Relaxed structures from a DFT study of Ti substituting for Al at the (211) twin boundary in θ-CuAl2

They can include metastable forms and reference structures, such as a clean host or a free molecule. Learned potentials proposed many of the starting structures, and made any amorphous part.

A slab (Al95Cu48Ti, net moment 0.6 μB), relaxed in r2SCAN with the first 24 atoms held:
144
Lattice="6.8402 -4.8015 0 1.689 9.603 0 0 0 39.64" pbc="T T F"
Cu 1.571 2.317 17.955
Cu 2.416 7.118 17.955
Al 5.417 0.649 18.338
Al 6.262 5.45 18.338
Al 0.703 0.057 18.611
Al 1.547 4.858 18.611
Al 2.96 -1.743 18.666
Al 3.805 3.059 18.666
Al 6.166 -2.003 18.966
Al 7.01 2.799 18.966
Cu 3.075 0.682 19.226
Cu 3.92 5.484 19.226
Cu 1.445 2.041 20.403
Cu 2.289 6.843 20.403
Al 4.431 -0.789 20.708
Al 5.276 4.013 20.708
Al 5.963 -3.666 20.989
Al 6.808 1.135 20.989
Al 1.511 -0.405 21.178
Al 2.356 4.396 21.178
Al 3.778 1.839 21.382
Al 4.623 6.64 21.382
Cu 6.763 -1.296 21.505
Cu 7.607 3.505 21.505
Cu 6.27 -1.974 6.477
Cu 7.115 2.828 6.476
Al 3.358 1.128 6.883
Al 4.203 5.929 6.884
Al 6.201 0.477 6.98
Al 7.046 5.277 6.981
Al 1.705 3.534 7.052
Al 2.55 8.336 7.051
Al 4.05 -1.524 7.246
Al 4.894 3.277 7.245
Cu 0.91 1.219 7.471
Cu 1.755 6.021 7.47
Cu 2.388 -0.258 8.719
Cu 3.233 4.543 8.719
Al 6.265 -2.082 8.968
Al 7.109 2.719 8.967
Al 4.764 0.569 9.299
Al 5.607 5.371 9.3
Al 2.394 2.203 9.423
Al 3.239 7.004 9.423
Al 0.067 0.075 9.653
Al 0.912 4.877 9.654
Cu 3.914 -1.745 9.847
Cu 4.759 3.055 9.847
Cu 5.394 -3.218 11.07
Cu 6.239 1.584 11.071
Al 2.407 -0.237 11.268
Al 3.252 4.565 11.268
Al 0.89 2.426 11.59
Al 1.735 7.228 11.59
Al 5.386 -0.746 11.686
Al 6.23 4.056 11.686
Al 3.902 1.905 11.992
Al 4.746 6.707 11.992
Cu 0.052 0.096 12.217
Cu 0.896 4.897 12.217
Cu 2.395 3.427 13.382
Cu 3.24 8.228 13.381
Al 5.397 -3.161 13.615
Al 6.241 1.64 13.615
Al 3.895 -0.515 13.931
Al 4.738 4.286 13.931
Al 1.564 1.103 13.998
Al 2.408 5.905 13.999
Al 6.887 -1.027 14.343
Al 7.732 3.775 14.344
Cu 3.901 1.956 14.551
Cu 4.747 6.758 14.552
Cu 5.386 0.509 15.749
Cu 6.231 5.31 15.748
Al 2.401 3.474 15.912
Al 3.245 8.275 15.912
Al 6.878 -3.413 16.192
Al 7.721 1.389 16.193
Al 4.512 -1.816 16.405
Al 5.356 2.986 16.404
Al 3.058 0.782 16.672
Al 3.904 5.582 16.672
Cu 6.894 -0.932 16.894
Cu 7.738 3.871 16.896
Cu 5.307 0.251 22.736
Cu 6.154 5.056 22.742
Al 1.438 2.015 22.946
Al 2.281 6.812 22.947
Al 5.288 -2.232 23.385
Al 2.983 -0.619 23.355
Al 6.135 2.565 23.384
Al 3.83 4.184 23.356
Al 7.62 -0.13 23.693
Al 8.459 4.67 23.688
Cu 3.784 1.713 23.91
Cu 4.628 6.509 23.927
Cu 2.282 3.171 25.09
Cu 3.111 7.965 25.08
Al 5.294 0.185 25.286
Al 6.12 4.977 25.298
Al 6.777 -2.473 25.613
Al 7.621 2.318 25.619
Al 2.268 0.705 25.707
Al 3.139 5.503 25.755
Al 3.787 -1.936 26.023
Al 4.638 2.84 26.023
Cu 7.631 -0.145 26.248
Cu 8.459 4.647 26.242
Cu 5.277 -3.477 27.416
Cu 6.133 1.324 27.434
Al 2.292 3.146 27.639
Al 3.123 7.911 27.633
Al 3.768 0.447 27.858
Al 6.106 -1.138 28.018
Al 6.967 3.647 28.044
Al 4.644 5.27 27.988
Al 0.774 0.994 28.332
Al 1.662 5.777 28.39
Cu 3.784 -1.968 28.577
Cu 4.632 2.786 28.593
Cu 2.256 -0.553 29.773
Cu 3.189 4.247 29.852
Al 5.289 -3.419 29.984
Al 6.247 1.359 29.995
Al 2.929 1.777 30.091
Al 0.729 3.51 30.194
Al 1.639 8.231 30.231
Al 4.061 6.576 30.347
Al 4.655 -0.75 30.681
Al 5.605 4.006 30.669
Cu 0.714 1.004 30.851
Cu 1.716 5.762 30.978
Cu 6.178 -2.284 32.184
Ti 4.509 1.853 32.22
Cu 7.113 2.523 32.17
Al 2.414 -0.139 32.404
Al 3.448 4.598 32.453
Al 6.818 0.106 32.572
Al 1.767 2.501 32.634
Al 7.983 4.809 32.686
Al 5.521 6.575 32.72
Al 2.71 7.222 32.751
Cu 4.612 -0.685 33.13
Cu 5.689 4.153 33.159
